Relaxed crystal structures

NbMnSi (P-62m), relaxed in SCAN:
{"group": "P-62m", "cell": {"a": 6.466, "c": 3.532}, "sites": [["Nb", "3g", 0.5891, 0, 0.5], ["Mn", "3f", 0.2495, 0, 0], ["Si", "2c", "1/3", "2/3", 0], ["Si", "1b", 0, 0, 0.5]]}

Mn4Co5Si4 (P-43m), relaxed in r2SCAN:
{"group": "P-43m", "cell": {"a": 5.47}, "sites": [["Co", "1a", 0, 0, 0], ["Co", "3c", 0, 0.5, 0.5], ["Co", "1b", 0.5, 0.5, 0.5], ["Mn", "4e", 0.2399, 0.2399, 0.2399], ["Si", "4e", 0.7502, 0.7502, 0.7502]]}

ScMnSi (P-62m), relaxed in SCAN:
{"group": "P-62m", "cell": {"a": 6.545, "c": 3.938}, "sites": [["Sc", "3g", 0.5771, 0, 0.5], ["Mn", "3f", 0.2378, 0, 0], ["Si", "2c", "1/3", "2/3", 0], ["Si", "1b", 0, 0, 0.5]]}

MnSiTe3 (R-3), relaxed in r2SCAN:
{"group": "R-3", "cell": {"a": 6.876, "c": 21.674}, "sites": [["Mn", "6c", 0, 0, 0.3337], ["Si", "6c", 0, 0, 0.053], ["Te", "18f", 0.3537, 0.001, 0.0827]]}

ThMnSi (Pnma), relaxed in SCAN:
{"group": "Pnma", "cell": {"a": 7.106, "b": 4.223, "c": 8.062}, "sites": [["Th", "4c", 0.006, 0.25, 0.1889], ["Mn", "4c", 0.1556, 0.25, 0.5647], ["Si", "4c", 0.7916, 0.25, 0.5996]]}

LaMnSi3 (I4mm), relaxed in SCAN:
{"group": "I4mm", "cell": {"a": 4.288, "c": 9.719}, "sites": [["La", "2a", 0, 0, 0], ["Mn", "2a", 0, 0, 0.6565], ["Si", "2a", 0, 0, 0.4154], ["Si", "4b", 0, 0.5, 0.2602]]}

MnSiTe3 (P-31m), relaxed in r2SCAN:
{"group": "P-31m", "cell": {"a": 6.874, "c": 7.287}, "sites": [["Mn", "2c", "1/3", "2/3", 0], ["Si", "2e", 0, 0, 0.1573], ["Te", "6k", 0.3528, 0, 0.2462]]}

MnSiTe3 (C2/m), relaxed in r2SCAN:
{"group": "C2/m", "cell": {"a": 6.866, "b": 11.913, "c": 7.602, "beta": 107.36}, "sites": [["Mn", "4g", 0, 0.3337, 0], ["Si", "4i", 0.0531, 0, 0.1576], ["Te", "4i", 0.7303, 0, 0.249], ["Te", "8j", 0.2592, 0.1764, 0.2462]]}

MnSiTe3 (Cc), relaxed in r2SCAN:
{"group": "Cc", "cell": {"a": 12.812, "b": 7.566, "c": 7.693, "beta": 123.12}, "sites": [["Mn", "4a", 0, 0.0675, 0], ["Si", "4a", 0.354, 0.0748, 0.0923], ["Te", "4a", 0.1693, 0.1227, 0.4549], ["Te", "4a", 0.501, 0.0455, 0.4897], ["Te", "4a", 0.8209, 0.0995, 0.5449]]}
